Relaxed structures from a DFT study of an O vacancy in amorphous In-Ga-Zn oxide (In:Ga:Zn = 1:3:6)

They can include metastable forms and reference structures, such as a clean host or a free molecule. Learned potentials proposed many of the starting structures, and made any amorphous part.

A periodic cell (Ga21In7O83Zn42, charge +2), relaxed in r2SCAN:
153
Lattice="12.4841 0 0 0 12.4841 0 0 0 12.4841" pbc="T T T"
Zn 1.146 4.964 0.014
Zn 5.794 4.319 0.125
Zn 10.71 4.28 0.059
Zn 0.649 2.095 0.222
O 0.495 10.925 0.522
Zn 2.279 11.693 0.557
O 9.658 2.673 0.816
O 2.489 6.131 0.895
O 11.502 0.604 1.242
O 9.418 5.408 1.247
In 10.786 7.081 1.311
O 8.207 0.171 1.371
O 4.486 1.438 1.379
O 1.411 3.424 1.433
O 6.298 10.164 1.412
O 0.331 8.273 1.546
Zn 6.441 1.653 1.605
Zn 3.647 3.284 1.606
O 4.415 7.689 1.585
Ga 9.739 1.192 1.866
O 5.23 4.546 2.148
Zn 1.25 6.737 2.286
Ga 5.71 8.694 2.336
O 10.242 8.843 2.278
Zn 3.947 5.946 2.357
Ga 0.23 0.072 2.606
Zn 8.922 4.131 2.648
Zn 7.227 11.381 2.617
O 2.071 12.051 2.588
O 7.256 7.802 2.716
Zn 3.857 0.437 2.872
O 7.584 2.549 2.919
O 11.911 6.443 3.089
Ga 1.302 3.167 3.268
Ga 8.74 8.79 3.283
In 12.136 9.113 3.304
O 5.789 12.42 3.283
O 3.115 3.16 3.527
O 0.35 1.637 3.584
O 11.968 11.233 3.649
O 9.837 0.809 3.678
O 10.562 3.667 3.713
Zn 6.245 3.876 3.682
O 2.651 6.619 3.751
O 8.401 10.511 3.839
O 4.961 9.181 3.943
Ga 11.54 5.104 4.243
O 7.883 4.829 4.303
Zn 7.313 6.619 4.275
Zn 10.08 11.354 4.321
Zn 3.253 8.402 4.43
Zn 1.686 11.211 4.421
Zn 8.221 1.642 4.478
Zn 11.18 2.034 4.546
O 0.788 4.434 4.545
O 1.557 9.306 4.53
O 8.948 7.606 4.666
O 3.855 0.77 4.879
Ga 5.509 12.422 5.077
Ga 3.79 2.701 5.162
O 11.439 8.791 5.222
Ga 1.952 5.775 5.267
O 5.563 3.097 5.352
O 7.144 0.537 5.777
Ga 10.332 7.488 5.779
In 5.868 9.133 5.806
Zn 8.925 4.642 5.949
O 10.717 5.615 5.877
O 6.499 7.071 5.998
O 1.311 11.939 6.117
O 8.784 2.692 6.162
O 3.422 5.125 6.172
O 0.841 6.799 6.317
O 3.98 8.167 6.347
Zn 0.606 8.744 6.275
O 5.097 11.06 6.251
O 10.118 11.202 6.285
O 11.512 1.444 6.392
O 2.474 2.48 6.437
Zn 2.741 0.516 6.628
Zn 11.965 11.785 6.565
Zn 6.824 2.348 6.651
Zn 4.789 6.352 6.734
In 8.164 11.61 7.038
Zn 0.623 2.27 7.119
O 7.479 9.586 7.061
Ga 10.006 1.967 7.391
Zn 12.125 5.771 7.456
O 9.835 7.83 7.514
Zn 2.657 4.093 7.644
O 0.713 4.166 7.738
In 7.772 7.41 7.744
Zn 10.282 9.691 7.731
O 12.243 9.998 7.691
O 4.226 0.683 7.825
Zn 3.233 8.86 7.892
O 8.387 5.18 7.952
Ga 4.986 11.508 8.077
O 9.184 0.577 8.19
O 6.441 2.671 8.488
O 5.793 6.257 8.467
Zn 6.508 4.538 8.556
O 10.596 3.125 8.661
O 6.723 11.752 8.675
O 1.679 8.267 8.774
O 4.193 10.123 8.936
O 0.944 1.715 9.045
Ga 4.697 2.078 8.963
O 3.861 3.679 9.041
Ga 9.668 4.619 9.197
O 11.238 5.656 9.27
Ga 0.532 9.636 9.323
O 9.458 10.429 9.41
Zn 7.445 10.09 9.524
In 0.093 3.658 9.686
O 7.459 8.206 9.665
Zn 10.01 12.359 9.746
O 1.541 11.069 9.934
Ga 0.995 0.333 10.226
Zn 6.807 0.54 10.194
Zn 2.029 6.987 10.158
O 5.009 1.072 10.442
In 5.82 7.188 10.427
O 1.509 5.139 10.511
Zn 3.216 10.152 10.647
O 11.671 0.041 10.706
Zn 3.409 4.551 10.712
O 11.953 8.84 10.657
Zn 11.373 6.863 10.773
O 3.877 6.468 10.865
O 8.589 0.874 11.027
O 9.148 4.214 10.962
Zn 9.92 9.259 10.953
O 6.952 11.128 11.334
O 2.264 8.559 11.541
O 12.116 3.264 11.646
O 4.987 8.769 11.565
O 6.651 5.767 11.692
Ga 8.515 2.641 11.806
O 9.746 7.521 11.8
O 1.88 0.867 11.855
Zn 3.96 1.462 11.968
Zn 8.437 6.079 12.126
O 3.996 3.509 12.173
O 9.91 10.854 12.222
O 3.897 11.263 12.153
Ga 8.387 11.854 12.217
Zn 0.605 9.09 12.345
Ga 5.506 10.38 12.274
O 6.835 2.677 12.45
O 11.916 5.925 12.432
Ga 3.571 7.549 12.427
Ga 11.511 11.747 12.358

A periodic cell (Ga21In7O83Zn42, charge +2), relaxed in HSE06:
153
Lattice="12.4841 0 0 0 12.4841 0 0 0 12.4841" pbc="T T T"
Zn 1.159 5.014 0.016
Zn 5.794 4.327 0.131
Zn 10.708 4.265 0.052
Zn 0.734 2.158 0.171
O 0.498 10.934 0.502
Zn 2.28 11.706 0.557
O 9.65 2.661 0.823
O 2.496 6.166 0.898
O 11.46 0.562 1.258
O 9.423 5.405 1.254
In 10.797 7.061 1.316
O 8.193 0.174 1.364
O 4.499 1.437 1.38
O 1.427 3.457 1.43
O 6.293 10.16 1.409
Zn 6.456 1.663 1.587
Zn 3.663 3.284 1.612
O 4.412 7.715 1.589
O 0.33 8.282 1.553
Ga 9.729 1.177 1.866
O 5.212 4.556 2.16
Zn 1.265 6.765 2.305
Ga 5.712 8.703 2.345
O 10.247 8.816 2.268
Zn 3.949 5.975 2.351
Ga 0.216 0.076 2.592
Zn 7.22 11.377 2.611
O 2.057 12.07 2.582
Zn 8.918 4.135 2.662
O 7.25 7.804 2.718
Zn 3.864 0.433 2.872
O 7.571 2.552 2.925
O 11.917 6.431 3.078
Ga 1.303 3.167 3.256
Ga 8.743 8.782 3.262
In 12.127 9.125 3.29
O 5.776 12.387 3.299
O 0.324 1.654 3.543
O 3.107 3.103 3.523
O 11.971 11.233 3.642
O 9.824 0.811 3.678
Zn 6.234 3.871 3.692
O 10.543 3.684 3.752
O 2.658 6.63 3.765
O 8.421 10.503 3.799
O 4.977 9.174 3.961
Ga 11.552 5.108 4.243
O 7.861 4.838 4.305
Zn 7.315 6.633 4.29
Zn 10.076 11.355 4.324
Zn 3.255 8.417 4.446
Zn 1.656 11.218 4.42
Zn 8.213 1.639 4.479
Zn 11.175 2.032 4.538
O 0.8 4.442 4.526
O 1.553 9.314 4.522
O 8.954 7.607 4.645
O 3.853 0.738 4.889
Ga 5.505 12.398 5.084
Ga 3.78 2.655 5.154
O 11.435 8.784 5.196
O 5.54 3.076 5.348
Ga 1.954 5.781 5.27
O 7.138 0.522 5.777
Ga 10.327 7.491 5.764
In 5.869 9.133 5.821
Zn 8.943 4.626 5.925
O 10.72 5.626 5.867
O 6.506 7.085 6.019
O 1.298 11.947 6.121
O 8.77 2.686 6.167
O 3.411 5.149 6.19
O 0.83 6.795 6.309
Zn 0.591 8.736 6.254
O 5.1 11.051 6.268
O 10.11 11.203 6.286
O 11.502 1.453 6.389
O 2.466 2.466 6.428
O 3.989 8.182 6.363
Zn 2.741 0.506 6.641
Zn 6.806 2.334 6.645
Zn 11.958 11.781 6.579
Zn 4.784 6.367 6.758
O 7.486 9.601 7.045
In 8.164 11.615 7.04
Zn 0.613 2.269 7.134
Ga 10 1.967 7.389
Zn 12.123 5.759 7.453
O 9.82 7.832 7.491
Zn 2.661 4.078 7.629
O 0.713 4.163 7.748
In 7.775 7.413 7.743
Zn 10.275 9.687 7.732
O 12.237 9.981 7.691
O 4.225 0.674 7.839
Zn 3.251 8.877 7.911
O 8.396 5.185 7.96
Ga 4.997 11.511 8.085
O 9.195 0.57 8.184
O 6.422 2.68 8.472
O 5.786 6.244 8.481
O 10.596 3.129 8.646
Zn 6.546 4.542 8.554
O 6.732 11.745 8.675
O 1.694 8.27 8.775
Ga 4.697 2.076 8.963
O 4.201 10.14 8.952
O 0.929 1.715 9.053
O 3.824 3.647 9.051
Ga 9.674 4.613 9.2
O 11.234 5.653 9.272
Ga 0.534 9.623 9.318
O 9.463 10.42 9.418
Zn 7.458 10.084 9.528
O 7.437 8.199 9.639
In 0.097 3.665 9.686
Zn 10 12.355 9.753
O 1.525 11.07 9.917
Ga 0.982 0.331 10.224
Zn 6.806 0.522 10.198
Zn 2.051 6.995 10.162
O 5.021 1.078 10.44
In 5.828 7.174 10.428
O 1.509 5.145 10.517
Zn 3.199 10.178 10.645
O 11.668 0.035 10.706
Zn 3.412 4.555 10.703
O 11.965 8.829 10.655
Zn 11.359 6.855 10.779
O 3.887 6.472 10.87
O 8.584 0.869 11.036
O 9.152 4.198 10.957
Zn 9.948 9.267 10.975
O 6.954 11.118 11.34
O 2.279 8.57 11.543
O 12.106 3.249 11.623
O 5.014 8.747 11.572
O 6.656 5.779 11.704
O 1.893 0.867 11.837
Ga 8.521 2.637 11.809
O 9.75 7.522 11.808
Zn 3.988 1.485 11.966
O 3.997 3.519 12.173
Zn 8.436 6.092 12.153
O 9.908 10.861 12.224
O 3.899 11.238 12.164
Ga 8.383 11.85 12.219
Zn 0.621 9.094 12.349
Ga 5.507 10.362 12.271
O 6.843 2.691 12.442
O 11.907 5.915 12.436
Ga 3.589 7.566 12.423
Ga 11.509 11.753 12.358

A periodic cell (Ga21In7O83Zn42, charge +2), relaxed in r2SCAN:
153
Lattice="12.4841 0 0 0 12.4841 0 0 0 12.4841" pbc="T T T"
Zn 1.114 4.977 0.033
O 6.766 2.714 0.088
Zn 10.656 4.301 0.073
Zn 0.595 2.12 0.218
Zn 5.846 4.489 0.325
Zn 2.286 11.797 0.492
O 0.446 10.966 0.606
O 9.581 2.702 0.879
O 2.465 6.124 0.919
O 11.435 0.609 1.227
O 9.396 5.429 1.272
In 10.779 7.092 1.334
O 8.152 0.191 1.362
O 4.55 1.485 1.423
O 1.4 3.432 1.426
O 6.226 10.167 1.457
Zn 3.602 3.276 1.6
O 4.382 7.67 1.614
O 0.305 8.269 1.567
Zn 6.482 1.595 1.803
Ga 9.712 1.175 1.869
O 5.21 4.58 2.245
Zn 1.22 6.727 2.304
O 10.217 8.842 2.308
Zn 3.897 5.949 2.406
Ga 5.662 8.692 2.366
Ga 0.222 0.02 2.52
Zn 7.232 11.345 2.611
O 2.083 12.054 2.581
Zn 8.929 4.129 2.676
O 7.219 7.822 2.762
Zn 3.853 0.423 2.855
O 7.593 2.57 3.018
O 11.889 6.426 3.113
Ga 1.269 3.136 3.259
Ga 8.721 8.789 3.322
In 12.118 9.118 3.322
O 5.802 12.422 3.288
O 0.321 1.596 3.532
O 3.082 3.113 3.522
O 11.965 11.233 3.643
O 9.822 0.782 3.682
O 10.552 3.638 3.745
Zn 6.242 3.899 3.747
O 2.602 6.607 3.787
O 8.402 10.52 3.866
O 4.899 9.177 3.968
O 7.887 4.84 4.335
Ga 11.528 5.079 4.263
Zn 7.288 6.618 4.295
Zn 10.093 11.346 4.342
Zn 1.659 11.23 4.403
Zn 8.253 1.61 4.524
Zn 11.189 1.986 4.546
Zn 3.2 8.389 4.456
O 0.771 4.397 4.557
O 1.523 9.318 4.552
O 8.93 7.591 4.691
O 3.854 0.75 4.896
Ga 5.494 12.381 5.081
Ga 3.748 2.676 5.165
O 11.404 8.806 5.24
Ga 1.913 5.75 5.298
O 5.507 3.123 5.388
O 7.123 0.512 5.786
Ga 10.327 7.47 5.788
In 5.808 9.091 5.82
O 10.709 5.599 5.896
Zn 8.925 4.635 5.972
O 6.454 7.025 6.018
O 1.287 11.94 6.111
O 8.758 2.686 6.189
O 3.373 5.092 6.206
O 0.796 6.789 6.326
Zn 0.581 8.74 6.285
O 5.073 11.039 6.273
O 10.103 11.23 6.327
O 11.457 1.422 6.424
O 3.933 8.123 6.371
O 2.45 2.443 6.458
Zn 2.73 0.481 6.648
Zn 6.792 2.347 6.597
Zn 11.964 11.767 6.598
Zn 4.754 6.305 6.76
O 7.482 9.52 6.97
In 8.125 11.532 7.003
Zn 0.588 2.252 7.13
Ga 9.956 1.951 7.426
Zn 12.103 5.764 7.492
O 9.832 7.801 7.529
Zn 2.637 4.044 7.68
In 7.758 7.402 7.727
Zn 10.273 9.659 7.747
O 12.227 9.986 7.707
O 0.688 4.152 7.76
O 4.151 0.604 7.92
Zn 3.189 8.803 7.924
O 8.374 5.161 7.971
Ga 4.971 11.448 8.115
O 9.005 0.621 8.256
O 6.461 2.597 8.469
O 5.749 6.178 8.489
Zn 6.526 4.49 8.551
O 6.727 11.689 8.634
O 10.552 3.105 8.694
O 1.626 8.222 8.797
O 0.892 1.696 9.039
Ga 4.664 2.007 9.001
O 4.191 10.046 8.954
O 3.851 3.609 9.076
Ga 9.645 4.612 9.237
O 11.214 5.647 9.306
Ga 0.512 9.622 9.347
O 9.428 10.411 9.393
Zn 7.163 0.885 9.608
O 7.402 8.191 9.624
Zn 7.418 10.085 9.624
In 0.066 3.631 9.709
Zn 9.978 12.311 9.723
O 1.539 11.049 9.919
Ga 0.948 0.307 10.218
Zn 1.994 6.957 10.194
O 5.336 1.059 10.391
In 5.784 7.172 10.416
O 1.505 5.087 10.539
O 11.626 12.441 10.641
Zn 3.413 4.532 10.736
O 11.931 8.866 10.696
Zn 3.196 10.127 10.661
Zn 11.352 6.89 10.789
O 3.845 6.455 10.872
O 8.573 0.945 11.029
O 9.07 4.221 10.988
Zn 9.911 9.31 11
O 6.973 10.978 11.366
O 2.227 8.535 11.561
O 4.968 8.722 11.597
O 12.021 3.266 11.654
O 6.647 5.845 11.762
O 9.739 7.559 11.823
O 1.652 0.811 11.869
Ga 8.444 2.664 11.871
Zn 4.868 1.791 12.018
O 4.119 3.619 12.227
Zn 8.431 6.152 12.152
O 9.848 10.924 12.205
O 3.875 11.198 12.158
Ga 8.296 11.914 12.165
Ga 5.49 10.347 12.284
Ga 11.481 11.765 12.34
O 11.89 5.935 12.441
Ga 3.556 7.542 12.443
Zn 0.612 9.142 12.394

A periodic cell (Ga21In7O83Zn42, charge +2), relaxed in HSE06:
153
Lattice="12.4841 0 0 0 12.4841 0 0 0 12.4841" pbc="T T T"
Zn 1.123 5.005 0.033
O 6.773 2.72 0.079
Zn 10.652 4.289 0.06
Zn 0.637 2.152 0.193
Zn 5.842 4.491 0.328
Zn 2.278 11.793 0.493
O 0.444 10.958 0.584
O 9.582 2.687 0.875
O 2.467 6.147 0.922
O 11.423 0.588 1.236
O 9.401 5.424 1.279
In 10.792 7.069 1.342
O 8.149 0.192 1.354
O 4.564 1.482 1.423
O 1.415 3.447 1.425
O 6.218 10.162 1.455
Zn 3.618 3.271 1.602
O 4.378 7.692 1.616
O 0.304 8.272 1.575
Zn 6.497 1.603 1.787
Ga 9.711 1.165 1.865
O 5.195 4.585 2.252
Zn 1.234 6.748 2.322
O 10.223 8.814 2.296
Zn 3.898 5.973 2.4
Ga 5.663 8.696 2.374
Ga 0.215 0.029 2.522
Zn 7.225 11.342 2.6
O 2.071 12.069 2.577
Zn 8.926 4.137 2.695
O 7.214 7.821 2.761
Zn 3.861 0.419 2.851
O 7.585 2.578 3.021
O 11.895 6.409 3.102
Ga 1.276 3.137 3.251
Ga 8.723 8.78 3.298
In 12.11 9.131 3.306
O 5.799 12.405 3.296
O 0.307 1.613 3.51
O 3.08 3.072 3.521
O 11.963 11.233 3.634
O 9.817 0.786 3.677
O 10.539 3.652 3.778
Zn 6.23 3.894 3.756
O 2.611 6.616 3.8
O 8.418 10.51 3.824
O 4.917 9.17 3.984
O 7.864 4.85 4.341
Ga 11.54 5.081 4.265
Zn 7.289 6.634 4.315
Zn 10.084 11.347 4.342
Zn 1.642 11.23 4.402
Zn 8.251 1.613 4.521
Zn 11.187 1.986 4.541
O 0.784 4.405 4.54
Zn 3.205 8.402 4.471
O 1.52 9.321 4.54
O 8.934 7.597 4.674
O 3.855 0.723 4.899
Ga 5.497 12.366 5.082
Ga 3.744 2.637 5.157
O 11.402 8.797 5.212
Ga 1.917 5.755 5.301
O 5.491 3.1 5.387
O 7.124 0.501 5.783
Ga 10.322 7.474 5.772
In 5.812 9.096 5.833
O 10.709 5.61 5.886
Zn 8.936 4.625 5.957
O 6.462 7.044 6.043
O 1.279 11.943 6.112
O 8.748 2.681 6.193
O 3.367 5.119 6.224
O 0.788 6.783 6.32
Zn 0.568 8.729 6.263
O 5.082 11.037 6.283
O 10.094 11.229 6.326
O 11.45 1.429 6.421
O 2.444 2.433 6.446
O 3.945 8.143 6.386
Zn 2.731 0.474 6.65
Zn 6.781 2.329 6.598
Zn 11.96 11.758 6.606
Zn 4.75 6.325 6.789
O 7.485 9.539 6.96
In 8.127 11.541 7.009
Zn 0.581 2.25 7.144
Ga 9.954 1.951 7.422
Zn 12.1 5.75 7.487
O 9.818 7.804 7.505
Zn 2.64 4.033 7.663
In 7.761 7.413 7.728
Zn 10.266 9.658 7.749
O 12.221 9.968 7.705
O 0.689 4.147 7.77
O 4.154 0.603 7.921
Zn 3.21 8.827 7.942
O 8.381 5.164 7.98
Ga 4.983 11.458 8.119
O 9.016 0.618 8.25
O 6.447 2.598 8.465
O 5.739 6.161 8.509
Zn 6.556 4.492 8.555
O 6.735 11.692 8.634
O 10.557 3.11 8.678
O 1.645 8.229 8.797
O 0.882 1.695 9.048
Ga 4.659 2.007 8.998
O 4.196 10.074 8.968
O 3.822 3.587 9.081
Ga 9.651 4.604 9.238
O 11.208 5.644 9.306
Ga 0.514 9.609 9.339
O 9.43 10.403 9.402
Zn 7.147 0.886 9.616
O 7.376 8.189 9.602
Zn 7.423 10.084 9.629
In 0.073 3.636 9.709
Zn 9.967 12.306 9.731
O 1.519 11.05 9.905
Ga 0.934 0.305 10.218
Zn 2.016 6.964 10.196
O 5.325 1.066 10.39
In 5.792 7.158 10.423
O 1.505 5.094 10.542
O 11.619 12.443 10.644
Zn 3.415 4.536 10.726
O 11.939 8.851 10.689
Zn 3.179 10.151 10.659
Zn 11.335 6.881 10.795
O 3.855 6.457 10.878
O 8.56 0.939 11.029
O 9.072 4.2 10.98
Zn 9.934 9.317 11.021
O 6.973 10.967 11.375
O 12.023 3.26 11.638
O 2.239 8.541 11.562
O 4.987 8.705 11.6
O 6.652 5.856 11.779
O 9.742 7.562 11.835
O 1.646 0.803 11.862
Ga 8.45 2.658 11.871
Zn 4.873 1.81 12.016
O 4.121 3.627 12.224
Zn 8.426 6.174 12.193
O 9.85 10.935 12.206
O 3.873 11.177 12.17
Ga 8.293 11.91 12.164
Ga 5.487 10.331 12.281
Ga 11.485 11.771 12.34
O 11.882 5.925 12.444
Ga 3.568 7.553 12.441
Zn 0.618 9.132 12.393

A periodic cell (Ga21In7O83Zn42), relaxed in r2SCAN:
153
Lattice="12.4841 0 0 0 12.4841 0 0 0 12.4841" pbc="T T T"
Ga 3.607 7.489 0.02
O 6.893 2.925 0.085
Zn 1.071 5.25 0.134
Zn 6.182 4.655 0.531
O 0.334 10.411 0.521
Zn 2.152 11.235 0.72
O 1.452 0.598 0.759
O 9.653 2.45 0.807
Zn 11.221 3.626 0.82
O 9.616 5.126 1.055
O 2.427 6.289 1.102
In 10.644 6.921 1.205
O 8.037 0.13 1.258
O 11.289 0.191 1.339
O 6.186 10.13 1.421
O 4.694 1.28 1.526
O 0.602 3.877 1.486
Zn 6.607 1.64 1.557
Zn 3.91 3.095 1.649
O 4.612 7.515 1.575
Ga 9.682 0.907 1.822
O 10.396 8.802 2.011
O 5.222 4.547 2.202
Ga 0.51 0.17 2.356
Ga 5.811 8.609 2.359
Zn 3.862 5.934 2.486
Zn 1.275 7.171 2.457
Zn 8.907 4.061 2.595
O 7.446 7.831 2.631
Zn 7.269 11.28 2.591
O 2.279 11.609 2.768
Zn 3.951 0.056 2.88
O 11.907 6.413 2.865
In 12.344 9.251 2.877
O 7.552 2.563 2.979
Ga 1.227 3.313 3.117
Ga 8.953 8.84 3.138
O 0.453 1.684 3.41
O 3.055 3.265 3.415
O 10.66 3.679 3.411
O 5.795 12.101 3.416
O 12.186 11.278 3.51
O 8.696 10.569 3.623
O 9.773 0.78 3.662
Zn 6.297 3.902 3.785
O 2.68 6.709 3.902
O 5.122 8.96 4.022
Ga 11.568 5.114 4.082
O 7.935 4.93 4.178
Zn 11.227 2.011 4.259
Zn 7.445 6.759 4.294
Zn 10.368 11.374 4.33
Zn 8.26 1.652 4.532
O 0.792 4.482 4.541
Zn 1.563 11.078 4.541
O 9.117 7.708 4.568
Zn 3.382 8.388 4.693
O 3.933 0.826 4.891
O 11.665 8.842 4.928
Ga 3.727 2.714 5.083
Ga 5.534 12.404 5.161
Ga 1.938 5.78 5.35
O 5.482 3.207 5.392
Ga 10.569 7.562 5.601
O 2.197 9.582 5.639
O 10.756 5.636 5.708
O 7.129 0.604 5.824
Zn 8.905 4.739 5.896
In 5.956 9.112 5.921
O 1.112 12.325 5.874
O 11.354 1.822 6.12
O 8.681 2.803 6.134
O 6.671 7.023 6.074
O 3.387 5.147 6.293
Zn 0.577 8.748 6.284
O 5.104 11.051 6.326
O 10.198 11.302 6.284
O 2.469 2.505 6.427
O 0.756 6.769 6.353
Zn 2.706 0.475 6.528
O 4.233 8.057 6.53
Zn 6.761 2.458 6.709
Zn 0.559 2.2 6.941
Zn 4.907 6.276 6.852
Zn 12.02 11.959 6.885
O 7.646 9.636 6.994
In 8.213 11.68 7.042
Ga 9.984 2.053 7.295
Zn 12.059 5.637 7.379
O 10.074 7.894 7.356
Zn 3.053 9.102 7.581
Zn 2.675 4.029 7.704
In 8.034 7.437 7.667
Zn 10.312 9.778 7.662
O 12.276 10.008 7.667
O 8.524 5.351 7.763
O 0.708 4.03 7.869
O 3.872 0.529 8.04
Ga 4.929 11.504 8.146
O 9.192 0.666 8.168
O 0.063 0.776 8.276
O 6.672 2.579 8.583
O 10.544 3.147 8.644
O 5.561 5.916 8.644
O 6.687 11.812 8.637
O 1.769 8.239 8.792
Zn 5.709 4.103 8.891
O 4.133 10.071 8.902
Ga 9.526 4.596 9.077
O 3.771 3.489 9.233
O 11.174 5.624 9.236
Ga 0.532 9.541 9.274
O 9.396 10.462 9.313
Ga 3.633 1.632 9.514
O 7.325 8.185 9.474
Zn 7.386 10.109 9.474
Zn 6.783 1.015 9.729
Zn 10.048 12.406 9.694
Ga 0.764 0.155 9.827
In 12.396 3.834 9.767
O 1.493 10.946 9.984
Zn 2.158 6.951 10.138
O 1.982 1.439 10.353
In 5.792 7.1 10.38
O 11.824 8.846 10.498
O 4.996 1.047 10.574
O 1.442 5.191 10.624
Zn 11.324 6.915 10.622
Zn 3.175 10.033 10.602
O 8.941 4.192 10.783
O 11.641 12.405 10.765
Zn 9.842 9.274 10.888
O 8.436 0.948 10.953
Zn 3.269 4.386 10.975
O 3.898 6.264 11.057
O 6.902 10.935 11.281
O 4.915 8.698 11.514
O 12.175 3.122 11.629
O 2.285 8.487 11.611
O 9.69 7.446 11.654
Ga 8.537 2.674 11.786
Zn 8.607 5.843 11.877
O 6.726 5.975 11.85
Ga 8.259 11.88 12.035
O 9.77 10.84 12.113
Zn 4.115 0.861 12.229
Zn 1.325 2.229 12.245
Zn 0.464 8.649 12.232
Ga 5.475 10.284 12.243
O 3.834 11.241 12.192
O 3.18 3.055 12.364
O 12.285 6.781 12.382
Ga 11.491 11.544 12.385

A periodic cell (Ga21In7O83Zn42), relaxed in HSE06:
153
Lattice="12.4841 0 0 0 12.4841 0 0 0 12.4841" pbc="T T T"
Ga 3.612 7.489 0.015
O 6.903 2.936 0.084
Zn 1.083 5.244 0.14
Zn 6.179 4.657 0.53
O 0.332 10.415 0.501
Zn 2.145 11.229 0.737
O 1.441 0.589 0.768
O 9.662 2.441 0.796
Zn 11.227 3.612 0.798
O 9.616 5.131 1.067
O 2.432 6.301 1.099
In 10.663 6.904 1.212
O 8.039 0.135 1.251
O 11.284 0.186 1.342
O 6.183 10.124 1.421
O 4.698 1.277 1.505
O 0.571 3.901 1.509
Zn 6.616 1.655 1.55
Zn 3.9 3.086 1.633
O 4.6 7.539 1.579
Ga 9.683 0.907 1.819
O 10.393 8.778 2
O 5.207 4.546 2.196
Ga 0.502 0.167 2.358
Ga 5.807 8.613 2.369
Zn 3.861 5.949 2.476
Zn 1.278 7.169 2.464
Zn 8.915 4.08 2.621
O 7.433 7.829 2.633
Zn 7.269 11.282 2.58
O 2.284 11.611 2.769
Zn 3.957 0.062 2.88
O 11.904 6.413 2.878
In 12.326 9.244 2.879
O 7.55 2.574 2.981
Ga 1.216 3.311 3.115
Ga 8.947 8.829 3.115
O 0.438 1.685 3.4
O 3.04 3.232 3.404
O 5.798 12.099 3.415
O 10.642 3.688 3.463
O 12.183 11.269 3.501
O 8.704 10.557 3.591
O 9.77 0.784 3.655
Zn 6.289 3.905 3.781
O 2.689 6.712 3.91
O 5.14 8.963 4.037
Ga 11.577 5.117 4.091
O 7.916 4.937 4.191
Zn 11.225 2.006 4.27
Zn 7.447 6.769 4.306
Zn 10.357 11.371 4.326
Zn 8.263 1.658 4.528
O 0.802 4.488 4.538
O 9.123 7.705 4.543
Zn 1.56 11.073 4.538
Zn 3.396 8.392 4.701
O 3.942 0.815 4.892
O 11.658 8.836 4.927
Ga 3.72 2.694 5.065
Ga 5.541 12.397 5.156
O 5.464 3.2 5.38
Ga 1.943 5.785 5.351
Ga 10.556 7.564 5.593
O 2.194 9.573 5.637
O 10.758 5.646 5.709
O 7.131 0.599 5.818
Zn 8.912 4.734 5.898
In 5.964 9.122 5.931
O 1.122 12.313 5.878
O 11.35 1.826 6.132
O 8.679 2.799 6.139
O 6.679 7.047 6.089
O 3.38 5.173 6.316
Zn 0.572 8.74 6.274
O 5.112 11.057 6.329
O 10.189 11.311 6.283
O 2.467 2.506 6.412
O 0.758 6.762 6.354
Zn 2.711 0.482 6.526
O 4.25 8.078 6.538
Zn 6.755 2.456 6.695
Zn 4.904 6.3 6.879
Zn 12.032 11.949 6.888
Zn 0.552 2.199 6.957
O 7.644 9.664 6.991
In 8.213 11.694 7.043
Ga 9.981 2.056 7.301
O 10.047 7.902 7.337
Zn 12.061 5.626 7.371
Zn 3.06 9.116 7.581
Zn 2.669 4.021 7.691
In 8.033 7.432 7.673
Zn 10.3 9.781 7.65
O 12.264 9.996 7.666
O 8.531 5.359 7.768
O 0.704 4.022 7.884
O 3.869 0.527 8.051
Ga 4.935 11.512 8.143
O 9.2 0.662 8.168
O 0.085 0.763 8.277
O 6.652 2.579 8.566
O 10.541 3.156 8.641
O 6.687 11.816 8.636
O 5.559 5.908 8.66
O 1.776 8.248 8.784
Zn 5.681 4.091 8.903
O 4.134 10.09 8.903
Ga 9.525 4.599 9.081
O 3.753 3.477 9.233
O 11.169 5.626 9.239
Ga 0.528 9.531 9.264
O 9.399 10.454 9.319
Ga 3.636 1.625 9.524
O 7.304 8.182 9.453
Zn 7.394 10.108 9.465
Zn 6.789 1.023 9.717
Zn 10.047 12.39 9.697
Ga 0.768 0.144 9.829
In 12.388 3.869 9.773
O 1.482 10.934 9.972
Zn 2.169 6.968 10.139
O 2.007 1.391 10.375
In 5.801 7.09 10.384
O 11.831 8.835 10.49
O 5.006 1.065 10.579
O 1.43 5.217 10.614
Zn 11.323 6.912 10.636
Zn 3.167 10.037 10.593
O 8.944 4.192 10.785
O 11.647 12.409 10.764
Zn 9.861 9.277 10.905
O 8.429 0.952 10.958
Zn 3.249 4.404 10.956
O 3.904 6.272 11.054
O 6.908 10.926 11.289
O 4.929 8.68 11.511
O 12.204 3.131 11.616
O 2.295 8.491 11.611
O 9.694 7.443 11.659
Ga 8.541 2.676 11.787
Zn 8.61 5.846 11.892
O 6.729 5.978 11.852
Ga 8.258 11.883 12.032
O 9.776 10.859 12.104
Zn 4.161 0.77 12.227
Zn 1.348 2.209 12.225
Zn 0.471 8.649 12.227
Ga 5.489 10.253 12.24
O 3.843 11.21 12.2
O 3.131 3.129 12.377
O 12.286 6.779 12.393
Ga 11.498 11.555 12.383
